Relaxed crystal structures

Zr4SiC3 (P63/mmc), relaxed in LDA:
{"group": "P6_3/mmc", "cell": {"a": 3.294, "c": 23.93}, "sites": [["Zr", "4e", 0, 0, 0.1634], ["Zr", "4f", "1/3", "2/3", 0.0544], ["Si", "2c", "1/3", "2/3", 0.25], ["C", "2a", 0, 0, 0], ["C", "4f", "1/3", "2/3", 0.6138]]}
